Relaxed structures from a DFT study of C on N's site next to Li on Al's site in AlN (P63mc)

They can include metastable forms and reference structures, such as a clean host or a free molecule. Learned potentials proposed many of the starting structures, and made any amorphous part.

A periodic cell (Al149CLiN149, charge -1), relaxed in HSE06:
300
Lattice="15.5237 0 0 -7.7618 13.4439 0 0 0 14.9044" pbc="T T T"
Al 0 1.793 0.002
Al 3.103 1.796 0.008
Al 6.21 1.796 0.008
Al 9.312 1.793 0.002
Al 12.418 1.793 0.001
Al -1.552 4.482 0.002
Al 1.555 4.483 0.006
Al 4.656 4.469 0.046
Al 7.757 4.483 0.006
Al 10.865 4.482 0.002
Al -3.106 7.169 0.001
Al 0.002 7.167 0.008
Al 3.093 7.176 0.046
Al 6.219 7.176 0.046
Al 9.311 7.167 0.008
Al -4.66 9.858 0.003
Al -1.552 9.858 0.003
Al 1.555 9.858 0.008
Al 4.656 9.855 0.006
Al 7.757 9.858 0.008
Al -6.211 12.548 0.001
Al -3.106 12.55 0.003
Al 0 12.548 0.001
Al 3.104 12.547 0.002
Al 6.208 12.547 0.002
N -0.006 1.791 1.9
N 3.088 1.768 1.899
N 6.225 1.768 1.899
N 9.318 1.791 1.9
N 12.418 1.793 1.899
N 4.656 4.355 1.895
N -1.557 4.478 1.9
N 1.542 4.476 1.901
N 7.771 4.476 1.901
N 10.87 4.478 1.9
N -3.106 7.17 1.897
N -0.031 7.169 1.899
N 2.995 7.233 1.895
N 6.318 7.233 1.895
N 9.343 7.169 1.899
N -4.655 9.86 1.9
N -1.556 9.86 1.9
N 1.538 9.885 1.899
N 4.656 9.87 1.901
N 7.775 9.885 1.899
N -6.21 12.548 1.897
N -3.106 12.545 1.9
N -0.001 12.548 1.897
N 3.105 12.553 1.9
N 6.208 12.553 1.9
Li 4.657 6.274 2.12
Al 1.546 0.891 2.484
Al 4.656 0.901 2.478
Al 7.766 0.891 2.484
Al 10.867 0.897 2.485
Al 13.969 0.897 2.485
Al 0 3.586 2.485
Al 3.112 3.581 2.476
Al 6.201 3.581 2.476
Al 9.313 3.586 2.485
Al 12.418 3.583 2.485
Al -1.56 6.272 2.484
Al 1.552 6.283 2.476
Al 7.761 6.283 2.476
Al 10.873 6.272 2.484
Al -3.106 8.961 2.482
Al 0.003 8.96 2.478
Al 3.096 8.958 2.476
Al 6.216 8.958 2.476
Al 9.31 8.96 2.478
Al -4.659 11.652 2.482
Al -1.552 11.652 2.482
Al 1.55 11.658 2.484
Al 4.656 11.651 2.485
Al 7.763 11.658 2.484
N 1.54 0.884 4.385
N 4.656 0.887 4.384
N 7.772 0.884 4.385
N 10.868 0.898 4.385
N 13.968 0.898 4.385
N 3.074 3.538 4.382
N 6.239 3.538 4.382
N -0.008 3.581 4.386
N 9.32 3.581 4.386
N 12.418 3.582 4.385
N -1.569 6.27 4.385
N 1.496 6.271 4.383
N 7.817 6.271 4.382
N 10.882 6.27 4.385
N -3.106 8.963 4.384
N -0.009 8.967 4.384
N 3.078 9.012 4.383
N 6.234 9.012 4.383
N 9.321 8.967 4.384
N -4.658 11.652 4.384
N -1.553 11.652 4.384
N 1.547 11.667 4.385
N 4.656 11.659 4.386
N 7.766 11.667 4.385
C 4.656 6.274 4.627
Al 4.656 4.364 4.935
Al 3.002 7.229 4.936
Al 6.31 7.229 4.936
Al -0.003 1.792 4.968
Al 3.092 1.767 4.965
Al 6.22 1.767 4.965
Al 9.316 1.792 4.968
Al 12.418 1.793 4.969
Al -1.555 4.48 4.968
Al 1.551 4.481 4.959
Al 7.761 4.481 4.959
Al 10.868 4.48 4.968
Al -3.106 7.171 4.971
Al -0.029 7.172 4.965
Al 9.341 7.172 4.965
Al -4.655 9.861 4.967
Al -1.556 9.861 4.967
Al 1.536 9.882 4.965
Al 4.656 9.859 4.959
Al 7.777 9.882 4.965
Al -6.21 12.547 4.971
Al -3.106 12.544 4.967
Al -0.002 12.547 4.971
Al 3.104 12.55 4.968
Al 6.208 12.55 4.968
N -0.002 1.791 6.868
N 3.103 1.785 6.868
N 6.21 1.785 6.868
N 9.314 1.791 6.868
N 12.418 1.793 6.869
N -1.555 4.482 6.868
N 1.549 4.48 6.864
N 4.656 4.471 6.858
N 7.764 4.48 6.864
N 10.867 4.482 6.868
N -3.106 7.172 6.87
N -0.008 7.173 6.868
N 3.095 7.175 6.858
N 6.218 7.175 6.858
N 9.321 7.173 6.868
N -4.656 9.86 6.867
N -1.556 9.86 6.867
N 1.545 9.864 6.868
N 4.656 9.862 6.864
N 7.767 9.864 6.868
N -6.209 12.547 6.87
N -3.106 12.545 6.867
N -0.003 12.547 6.87
N 3.103 12.549 6.868
N 6.21 12.549 6.868
Al -0.002 3.585 7.449
Al 3.098 3.581 7.445
Al 6.215 3.581 7.445
Al 9.314 3.585 7.449
Al 1.545 6.271 7.445
Al 4.656 6.274 7.431
Al 7.768 6.271 7.445
Al 3.103 8.97 7.445
Al 6.209 8.97 7.445
Al 4.656 11.652 7.449
Al 1.55 0.895 7.454
Al 4.656 0.894 7.452
Al 7.762 0.895 7.454
Al 10.866 0.896 7.453
Al 13.97 0.896 7.453
Al 12.418 3.585 7.453
Al -1.555 6.274 7.454
Al 10.868 6.274 7.454
Al -3.106 8.964 7.454
Al -0.003 8.964 7.452
Al 9.316 8.964 7.452
Al -4.657 11.651 7.454
Al -1.554 11.651 7.454
Al 1.551 11.653 7.454
Al 7.762 11.653 7.454
N 4.656 0.895 9.35
N -0.001 3.585 9.348
N 3.104 3.585 9.344
N 6.208 3.585 9.344
N 9.314 3.585 9.348
N 1.552 6.274 9.344
N 4.656 6.274 9.331
N 7.761 6.274 9.344
N -0.002 8.963 9.35
N 3.103 8.962 9.344
N 6.209 8.962 9.344
N 9.314 8.963 9.35
N 4.656 11.652 9.348
N 1.551 0.896 9.351
N 7.762 0.896 9.351
N 10.866 0.896 9.351
N 13.97 0.896 9.351
N 12.418 3.585 9.351
N -1.554 6.273 9.352
N 10.866 6.273 9.352
N -3.106 8.963 9.352
N -4.658 11.651 9.352
N -1.554 11.651 9.352
N 1.552 11.652 9.352
N 7.761 11.652 9.351
Al -0.001 1.793 9.937
Al 3.105 1.794 9.936
Al 6.208 1.794 9.936
Al 9.313 1.793 9.937
Al 12.418 1.793 9.938
Al -1.553 4.481 9.937
Al 1.552 4.482 9.933
Al 4.656 4.485 9.934
Al 7.76 4.482 9.933
Al 10.865 4.481 9.937
Al -3.106 7.17 9.939
Al 0.001 7.17 9.936
Al 3.107 7.168 9.934
Al 6.205 7.168 9.934
Al 9.312 7.17 9.936
Al -4.658 9.859 9.939
Al -1.553 9.859 9.939
Al 1.552 9.858 9.936
Al 4.656 9.858 9.933
Al 7.76 9.858 9.936
Al -6.21 12.548 9.938
Al -3.106 12.548 9.939
Al -0.001 12.548 9.938
Al 3.105 12.547 9.937
Al 6.208 12.547 9.937
N -0.001 1.793 11.833
N 3.104 1.793 11.831
N 6.208 1.793 11.831
N 9.314 1.793 11.833
N 12.418 1.793 11.834
N -1.553 4.481 11.833
N 1.552 4.481 11.828
N 4.656 4.486 11.83
N 7.761 4.481 11.828
N 10.865 4.481 11.833
N -3.106 7.17 11.834
N 0 7.17 11.831
N 3.108 7.168 11.83
N 6.204 7.168 11.83
N 9.312 7.17 11.831
N -4.658 9.859 11.836
N -1.553 9.859 11.836
N 1.552 9.858 11.831
N 4.656 9.859 11.828
N 7.761 9.858 11.831
N -6.21 12.548 11.834
N -3.106 12.548 11.836
N -0.001 12.548 11.834
N 3.104 12.548 11.833
N 6.208 12.548 11.833
Al 1.553 0.898 12.422
Al 4.656 0.899 12.424
Al 7.76 0.898 12.422
Al 10.865 0.896 12.422
Al 13.971 0.896 12.422
Al 0.002 3.587 12.423
Al 3.106 3.588 12.424
Al 6.207 3.588 12.424
Al 9.311 3.587 12.423
Al 12.418 3.586 12.422
Al -1.551 6.274 12.422
Al 1.555 6.274 12.424
Al 7.757 6.274 12.424
Al 10.864 6.274 12.422
Al -3.106 8.962 12.423
Al 0.002 8.961 12.424
Al 3.106 8.959 12.424
Al 6.207 8.959 12.424
Al 9.311 8.961 12.424
Al 1.552 11.65 12.422
Al 4.656 11.648 12.423
Al 7.76 11.65 12.422
Al -4.658 11.652 12.423
Al -1.553 11.652 12.423
Al 4.656 6.274 12.452
N 1.55 0.895 14.316
N 4.656 0.897 14.319
N 7.763 0.895 14.316
N 10.866 0.897 14.318
N 13.97 0.897 14.318
N -0.002 3.584 14.318
N 3.098 3.582 14.311
N 6.214 3.582 14.311
N 9.315 3.584 14.318
N 12.418 3.585 14.318
N -1.555 6.273 14.316
N 1.546 6.27 14.311
N 4.656 6.274 14.349
N 7.766 6.27 14.311
N 10.867 6.273 14.316
N -3.106 8.963 14.319
N -0.001 8.962 14.319
N 3.104 8.969 14.311
N 6.208 8.969 14.311
N 9.313 8.962 14.319
N -4.658 11.651 14.319
N -1.553 11.651 14.319
N 1.552 11.653 14.316
N 4.656 11.653 14.318
N 7.761 11.653 14.316

A periodic cell (Al149CLiN149, charge -2, net moment 1 μB), relaxed in HSE06:
300
Lattice="15.5237 0 0 -7.7618 13.4439 0 0 0 14.9044" pbc="T T T"
Al 0.001 1.795 0.005
Al 3.105 1.804 0.009
Al 6.208 1.804 0.009
Al 9.311 1.795 0.005
Al 12.418 1.793 0.004
Al -1.55 4.482 0.005
Al 1.56 4.487 0.004
Al 4.656 4.482 0.043
Al 7.752 4.487 0.004
Al 10.863 4.482 0.005
Al -3.106 7.168 0.004
Al 0.009 7.165 0.009
Al 3.104 7.17 0.043
Al 6.208 7.17 0.044
Al 9.303 7.165 0.009
Al 4.656 9.849 0.004
Al -4.661 9.857 0.006
Al -1.55 9.857 0.006
Al 1.561 9.853 0.009
Al 7.752 9.853 0.009
Al -6.212 12.549 0.004
Al 0.001 12.549 0.004
Al 3.104 12.545 0.005
Al 6.208 12.545 0.005
Al -3.106 12.552 0.006
N -0.006 1.791 1.902
N 3.086 1.767 1.899
N 6.226 1.767 1.899
N 9.319 1.791 1.902
N 12.418 1.793 1.901
N 4.656 4.344 1.867
N -1.557 4.478 1.902
N 1.543 4.477 1.898
N 7.769 4.477 1.898
N 10.87 4.478 1.902
N -3.106 7.17 1.899
N -0.032 7.168 1.899
N 2.985 7.239 1.867
N 6.328 7.239 1.867
N 9.344 7.168 1.899
N -4.655 9.86 1.901
N -1.556 9.86 1.901
N 1.538 9.887 1.899
N 4.656 9.869 1.898
N 7.774 9.887 1.899
N -6.211 12.548 1.899
N -3.106 12.545 1.901
N 0 12.548 1.899
N 3.105 12.553 1.902
N 6.207 12.553 1.902
Li 4.656 6.274 2.367
Al 1.548 0.894 2.487
Al 4.656 0.905 2.479
Al 7.764 0.893 2.487
Al 10.867 0.897 2.488
Al 13.97 0.897 2.488
Al 0.006 3.589 2.487
Al 3.123 3.59 2.479
Al 6.189 3.59 2.479
Al 9.307 3.589 2.487
Al 12.418 3.584 2.488
Al -1.557 6.273 2.487
Al 1.565 6.288 2.479
Al 7.747 6.288 2.479
Al 10.87 6.273 2.487
Al 3.099 8.943 2.479
Al 6.214 8.943 2.479
Al -3.106 8.961 2.484
Al 0.007 8.958 2.479
Al 9.306 8.958 2.479
Al 4.656 11.644 2.487
Al -4.66 11.652 2.484
Al -1.552 11.652 2.484
Al 1.551 11.656 2.487
Al 7.762 11.656 2.487
N 1.542 0.884 4.387
N 4.656 0.885 4.385
N 7.771 0.884 4.387
N 10.868 0.898 4.387
N 13.968 0.898 4.387
N 3.078 3.538 4.384
N 6.235 3.538 4.384
N -0.006 3.582 4.387
N 9.319 3.582 4.388
N 12.418 3.583 4.387
N -1.569 6.271 4.387
N 1.498 6.275 4.384
N 7.815 6.275 4.384
N 10.881 6.271 4.387
N -3.106 8.963 4.385
N -0.011 8.968 4.385
N 3.076 9.009 4.384
N 6.237 9.009 4.384
N 9.323 8.968 4.385
N -4.658 11.651 4.385
N -1.554 11.651 4.385
N 1.546 11.666 4.387
N 4.656 11.657 4.387
N 7.767 11.666 4.387
C 4.656 6.274 4.567
Al 4.656 4.423 4.944
Al 3.053 7.2 4.944
Al 6.26 7.2 4.944
Al 0 1.794 4.968
Al 3.096 1.776 4.966
Al 6.216 1.776 4.966
Al 9.313 1.794 4.968
Al 12.418 1.793 4.97
Al -1.552 4.481 4.968
Al 1.563 4.488 4.958
Al 7.75 4.488 4.957
Al 10.865 4.481 4.968
Al -3.106 7.171 4.972
Al -0.019 7.172 4.966
Al 9.331 7.172 4.966
Al 4.656 9.846 4.958
Al -4.656 9.86 4.968
Al -1.555 9.86 4.968
Al 1.541 9.874 4.966
Al 7.771 9.874 4.966
Al -6.21 12.548 4.972
Al -3.106 12.546 4.968
Al -0.001 12.548 4.972
Al 3.105 12.547 4.968
Al 6.208 12.547 4.968
N -0.002 1.791 6.869
N 3.1 1.779 6.87
N 6.213 1.779 6.87
N 9.315 1.791 6.869
N 12.418 1.793 6.87
N 4.656 4.442 6.881
N -1.556 4.481 6.869
N 1.549 4.48 6.866
N 7.764 4.48 6.866
N 10.868 4.481 6.869
N -3.106 7.173 6.872
N -0.015 7.174 6.87
N 3.07 7.19 6.881
N 6.243 7.19 6.881
N 9.328 7.174 6.87
N -4.654 9.861 6.869
N -1.557 9.861 6.869
N 1.541 9.87 6.87
N 4.656 9.862 6.866
N 7.771 9.87 6.87
N -6.208 12.547 6.872
N -3.106 12.544 6.869
N -0.003 12.547 6.872
N 3.103 12.55 6.869
N 6.21 12.55 6.869
Al 0.001 3.587 7.448
Al 3.102 3.579 7.446
Al 6.21 3.579 7.446
Al 9.311 3.587 7.448
Al 1.545 6.276 7.446
Al 4.656 6.274 7.364
Al 7.767 6.276 7.446
Al 3.099 8.967 7.446
Al 6.213 8.967 7.446
Al 4.656 11.649 7.448
Al 1.551 0.894 7.454
Al 4.656 0.895 7.451
Al 7.762 0.894 7.454
Al 10.866 0.896 7.453
Al 13.971 0.896 7.453
Al 12.418 3.585 7.453
Al -1.555 6.274 7.454
Al 10.868 6.274 7.454
Al -3.106 8.964 7.455
Al -0.002 8.964 7.451
Al 9.315 8.964 7.451
Al -4.657 11.651 7.455
Al -1.554 11.651 7.455
Al 1.55 11.653 7.454
Al 7.762 11.653 7.454
N -0.005 3.583 9.347
N 3.098 3.58 9.347
N 6.215 3.58 9.347
N 9.317 3.583 9.347
N 1.544 6.271 9.347
N 4.656 6.274 9.305
N 7.769 6.271 9.347
N 3.102 8.971 9.347
N 6.21 8.971 9.347
N 4.656 11.656 9.347
N 1.549 0.895 9.353
N 4.656 0.894 9.35
N 7.763 0.895 9.353
N 10.867 0.897 9.352
N 13.97 0.897 9.352
N 12.418 3.584 9.352
N -1.556 6.273 9.353
N 10.868 6.273 9.353
N -3.106 8.963 9.354
N -0.003 8.964 9.35
N 9.316 8.964 9.35
N -4.657 11.651 9.354
N -1.554 11.651 9.354
N 1.551 11.654 9.353
N 7.762 11.654 9.353
Al -0.001 1.794 9.937
Al 3.104 1.794 9.935
Al 6.208 1.794 9.935
Al 9.313 1.794 9.937
Al 12.418 1.793 9.939
Al -1.552 4.481 9.937
Al 1.551 4.481 9.931
Al 4.656 4.49 9.91
Al 7.761 4.481 9.931
Al 10.865 4.481 9.938
Al -3.106 7.17 9.94
Al 0.001 7.17 9.936
Al 3.112 7.166 9.91
Al 6.201 7.166 9.91
Al 9.312 7.17 9.936
Al -4.659 9.858 9.94
Al -1.552 9.858 9.94
Al 1.553 9.858 9.936
Al 4.656 9.859 9.931
Al 7.76 9.858 9.935
Al -6.211 12.548 9.94
Al -3.106 12.549 9.94
Al 0 12.548 9.94
Al 3.105 12.547 9.937
Al 6.208 12.547 9.937
N -0.002 1.793 11.834
N 3.104 1.79 11.83
N 6.208 1.79 11.83
N 9.314 1.793 11.834
N 12.418 1.793 11.836
N -1.554 4.481 11.834
N 1.549 4.48 11.823
N 4.656 4.484 11.811
N 7.764 4.48 11.823
N 10.866 4.481 11.834
N -3.106 7.17 11.836
N -0.003 7.172 11.83
N 3.106 7.169 11.811
N 6.206 7.169 11.811
N 9.315 7.172 11.83
N -4.658 9.859 11.837
N -1.553 9.859 11.837
N 1.549 9.86 11.83
N 4.656 9.862 11.823
N 7.763 9.86 11.83
N -6.21 12.548 11.836
N -3.106 12.548 11.837
N -0.001 12.548 11.836
N 3.104 12.549 11.834
N 6.208 12.549 11.834
Al 1.554 0.899 12.424
Al 4.656 0.901 12.425
Al 7.759 0.899 12.424
Al 10.865 0.896 12.424
Al 13.972 0.896 12.424
Al 0.003 3.588 12.424
Al 3.108 3.591 12.416
Al 6.205 3.591 12.416
Al 9.309 3.588 12.424
Al 12.418 3.586 12.424
Al -1.55 6.275 12.424
Al 1.559 6.274 12.416
Al 4.656 6.274 12.43
Al 7.754 6.274 12.416
Al 10.863 6.275 12.424
Al -3.106 8.962 12.426
Al 0.003 8.961 12.425
Al 3.107 8.956 12.416
Al 6.205 8.956 12.416
Al 9.31 8.961 12.425
Al 1.553 11.649 12.424
Al 4.656 11.647 12.424
Al 7.76 11.649 12.424
Al -4.658 11.652 12.426
Al -1.553 11.652 12.426
N 1.55 0.896 14.317
N 4.656 0.897 14.319
N 7.762 0.896 14.317
N 10.866 0.897 14.32
N 13.97 0.897 14.32
N -0.003 3.584 14.318
N 3.097 3.583 14.299
N 6.216 3.583 14.299
N 9.316 3.584 14.318
N 12.418 3.585 14.32
N -1.554 6.273 14.317
N 1.546 6.269 14.299
N 4.656 6.274 14.315
N 7.766 6.269 14.299
N 10.867 6.273 14.317
N -3.106 8.963 14.321
N 0 8.962 14.319
N 3.106 8.97 14.299
N 6.207 8.97 14.299
N 9.313 8.962 14.319
N -4.658 11.651 14.321
N -1.553 11.651 14.321
N 1.552 11.653 14.317
N 4.656 11.654 14.318
N 7.761 11.653 14.317

A periodic cell (Al149CLiN149, charge -3), relaxed in HSE06:
300
Lattice="15.5237 0 0 -7.7618 13.4439 0 0 0 14.9044" pbc="T T T"
Al 0.002 1.795 0.006
Al 3.106 1.809 0.008
Al 6.207 1.809 0.008
Al 9.31 1.795 0.006
Al 12.418 1.792 0.005
Al -1.549 4.482 0.006
Al 1.564 4.488 -0.001
Al 4.656 4.492 0.04
Al 7.749 4.488 -0.001
Al 10.862 4.482 0.006
Al -3.105 7.167 0.006
Al 0.014 7.164 0.008
Al 3.113 7.165 0.04
Al 6.2 7.165 0.04
Al 9.298 7.164 0.008
Al 1.565 9.849 0.008
Al 4.656 9.845 -0.001
Al 7.748 9.849 0.008
Al -4.663 9.856 0.008
Al -1.548 9.856 0.008
Al -6.213 12.549 0.006
Al 0.002 12.549 0.006
Al 3.105 12.543 0.006
Al 6.208 12.543 0.006
Al -3.105 12.553 0.008
N -0.006 1.791 1.902
N 3.086 1.766 1.896
N 6.227 1.766 1.896
N 9.319 1.791 1.902
N 12.418 1.792 1.902
N 4.656 4.341 1.856
N -1.557 4.477 1.902
N 1.543 4.476 1.891
N 7.77 4.476 1.891
N 10.87 4.477 1.902
N -3.105 7.169 1.9
N -0.032 7.168 1.896
N 2.983 7.24 1.856
N 6.33 7.24 1.856
N 9.345 7.168 1.896
N -4.655 9.86 1.903
N -1.555 9.86 1.903
N 1.538 9.888 1.896
N 4.656 9.868 1.891
N 7.775 9.888 1.896
N -6.211 12.548 1.9
N -3.105 12.545 1.903
N 0 12.548 1.9
N 3.106 12.553 1.902
N 6.207 12.553 1.902
Al 1.55 0.895 2.488
Al 4.656 0.909 2.48
Al 7.763 0.895 2.488
Al 10.866 0.896 2.49
Al 13.97 0.896 2.49
Al 0.01 3.591 2.489
Al 3.128 3.595 2.478
Al 6.185 3.595 2.478
Al 9.303 3.591 2.489
Al 12.418 3.585 2.49
Al -1.555 6.273 2.488
Al 1.573 6.289 2.478
Al 7.74 6.289 2.478
Al 10.868 6.273 2.488
Al 3.101 8.936 2.478
Al 6.212 8.936 2.478
Al -3.105 8.96 2.486
Al 0.01 8.956 2.48
Al 9.302 8.956 2.48
Al 4.656 11.639 2.489
Al -4.66 11.652 2.486
Al -1.551 11.652 2.486
Al 1.551 11.653 2.488
Al 7.762 11.653 2.488
Li 4.656 6.274 2.564
N 1.541 0.883 4.387
N 4.656 0.884 4.385
N 7.772 0.883 4.387
N 10.868 0.897 4.388
N 13.969 0.897 4.388
N 3.075 3.533 4.376
N 6.238 3.533 4.376
N -0.004 3.583 4.388
N 9.317 3.583 4.388
N 12.418 3.582 4.388
N -1.57 6.271 4.387
N 1.492 6.275 4.376
N 7.821 6.275 4.376
N 10.883 6.271 4.387
N -3.105 8.963 4.387
N -0.011 8.968 4.385
N 3.074 9.013 4.376
N 6.239 9.014 4.376
N 9.324 8.968 4.385
N -4.657 11.651 4.387
N -1.554 11.651 4.387
N 1.545 11.667 4.387
N 4.656 11.656 4.388
N 7.768 11.667 4.387
C 4.656 6.274 4.733
Al 4.656 4.436 4.948
Al 3.065 7.192 4.948
Al 6.248 7.192 4.948
Al 0.002 1.795 4.969
Al 3.097 1.781 4.968
Al 6.216 1.781 4.968
Al 9.311 1.795 4.969
Al 12.418 1.792 4.971
Al -1.549 4.482 4.969
Al 1.573 4.494 4.958
Al 7.739 4.494 4.958
Al 10.862 4.482 4.969
Al -3.105 7.17 4.973
Al -0.015 7.17 4.968
Al 9.328 7.17 4.968
Al 4.656 9.834 4.958
Al -4.657 9.859 4.969
Al -1.554 9.859 4.969
Al 1.545 9.871 4.968
Al 7.768 9.871 4.968
Al -6.21 12.548 4.973
Al -3.105 12.547 4.969
Al 0 12.548 4.973
Al 3.105 12.544 4.969
Al 6.208 12.544 4.969
N -0.004 1.79 6.87
N 3.093 1.766 6.871
N 6.22 1.766 6.871
N 9.317 1.79 6.87
N 12.418 1.792 6.871
N 4.656 4.364 6.894
N -1.557 4.48 6.87
N 1.548 4.479 6.867
N 7.765 4.479 6.867
N 10.87 4.48 6.87
N -3.105 7.172 6.873
N -0.029 7.173 6.871
N 3.003 7.228 6.894
N 6.31 7.228 6.894
N 9.342 7.173 6.871
N -4.653 9.861 6.871
N -1.558 9.861 6.87
N 1.535 9.882 6.871
N 4.656 9.863 6.867
N 7.778 9.882 6.871
N -6.208 12.546 6.873
N -3.105 12.542 6.871
N -0.003 12.546 6.873
N 3.103 12.551 6.87
N 6.21 12.551 6.87
Al 4.656 6.274 6.972
Al 0.004 3.588 7.447
Al 9.309 3.588 7.447
Al 4.656 11.646 7.447
Al 1.549 0.892 7.456
Al 4.656 0.898 7.45
Al 7.764 0.892 7.456
Al 10.866 0.896 7.454
Al 13.971 0.896 7.454
Al 3.102 3.571 7.455
Al 6.21 3.571 7.455
Al 12.418 3.585 7.454
Al -1.558 6.274 7.456
Al 1.538 6.279 7.455
Al 7.774 6.279 7.455
Al 10.871 6.274 7.456
Al -3.105 8.963 7.455
Al 0 8.962 7.45
Al 3.092 8.971 7.455
Al 6.22 8.971 7.455
Al 9.312 8.962 7.45
Al -4.657 11.651 7.455
Al -1.553 11.651 7.455
Al 1.549 11.655 7.456
Al 7.764 11.655 7.456
N -0.008 3.581 9.348
N 9.321 3.581 9.348
N 4.656 6.274 9.271
N 4.656 11.66 9.348
N 1.548 0.892 9.355
N 4.656 0.892 9.351
N 7.765 0.892 9.355
N 10.867 0.897 9.354
N 13.969 0.897 9.354
N 3.088 3.572 9.353
N 6.224 3.572 9.353
N 12.418 3.583 9.354
N -1.558 6.272 9.355
N 1.533 6.267 9.353
N 7.78 6.267 9.353
N 10.871 6.272 9.355
N -3.105 8.963 9.355
N -0.004 8.965 9.351
N 3.101 8.983 9.353
N 6.212 8.983 9.353
N 9.317 8.965 9.351
N -4.657 11.651 9.355
N -1.554 11.651 9.355
N 1.55 11.657 9.355
N 7.763 11.657 9.355
Al 0 1.794 9.938
Al 3.105 1.795 9.937
Al 6.208 1.795 9.937
Al 9.313 1.794 9.938
Al 12.418 1.792 9.94
Al -1.552 4.481 9.938
Al 1.552 4.481 9.931
Al 4.656 4.516 9.867
Al 7.761 4.481 9.931
Al 10.864 4.481 9.938
Al -3.105 7.169 9.942
Al 0.002 7.169 9.937
Al 3.134 7.153 9.867
Al 6.179 7.153 9.867
Al 9.311 7.169 9.937
Al -4.66 9.858 9.94
Al -1.551 9.858 9.94
Al 1.554 9.857 9.937
Al 4.656 9.859 9.931
Al 7.759 9.857 9.937
Al -6.211 12.548 9.942
Al -3.105 12.55 9.94
Al 0 12.548 9.942
Al 3.105 12.546 9.938
Al 6.208 12.546 9.938
N -0.002 1.792 11.835
N 3.104 1.787 11.831
N 6.209 1.787 11.831
N 9.315 1.792 11.835
N 12.418 1.792 11.838
N -1.554 4.48 11.835
N 1.546 4.478 11.823
N 4.656 4.48 11.793
N 7.767 4.478 11.823
N 10.867 4.48 11.835
N -3.105 7.17 11.838
N -0.006 7.173 11.831
N 3.103 7.171 11.793
N 6.21 7.171 11.793
N 9.319 7.173 11.831
N -4.657 9.859 11.838
N -1.554 9.859 11.838
N 1.547 9.862 11.831
N 4.656 9.865 11.823
N 7.766 9.862 11.831
N -6.21 12.547 11.838
N -3.105 12.546 11.838
N -0.001 12.547 11.838
N 3.104 12.549 11.835
N 6.208 12.549 11.835
Al 1.555 0.899 12.425
Al 4.656 0.901 12.425
Al 7.758 0.899 12.425
Al 10.864 0.895 12.426
Al 13.972 0.895 12.426
Al 0.005 3.588 12.424
Al 3.113 3.595 12.405
Al 6.199 3.595 12.405
Al 9.308 3.588 12.424
Al 12.418 3.587 12.426
Al -1.549 6.275 12.425
Al 1.565 6.277 12.405
Al 4.656 6.274 12.399
Al 7.748 6.277 12.405
Al 10.862 6.275 12.425
Al 3.108 8.95 12.405
Al 6.205 8.95 12.405
Al -3.105 8.962 12.427
Al 0.003 8.96 12.425
Al 9.309 8.96 12.425
Al 1.553 11.647 12.425
Al 4.656 11.644 12.424
Al 7.76 11.647 12.425
Al -4.658 11.652 12.427
Al -1.553 11.652 12.427
N 1.55 0.896 14.318
N 4.656 0.896 14.319
N 7.763 0.896 14.318
N 10.866 0.896 14.322
N 13.97 0.896 14.322
N -0.004 3.583 14.318
N 3.097 3.584 14.291
N 6.215 3.584 14.291
N 9.317 3.583 14.318
N 12.418 3.585 14.322
N -1.554 6.273 14.318
N 1.547 6.269 14.291
N 4.656 6.274 14.29
N 7.766 6.269 14.291
N 10.867 6.273 14.318
N -3.105 8.963 14.322
N 0 8.962 14.319
N 3.106 8.969 14.291
N 6.207 8.969 14.291
N 9.313 8.962 14.319
N -4.657 11.651 14.322
N -1.554 11.651 14.322
N 1.552 11.653 14.318
N 4.656 11.655 14.318
N 7.761 11.653 14.318
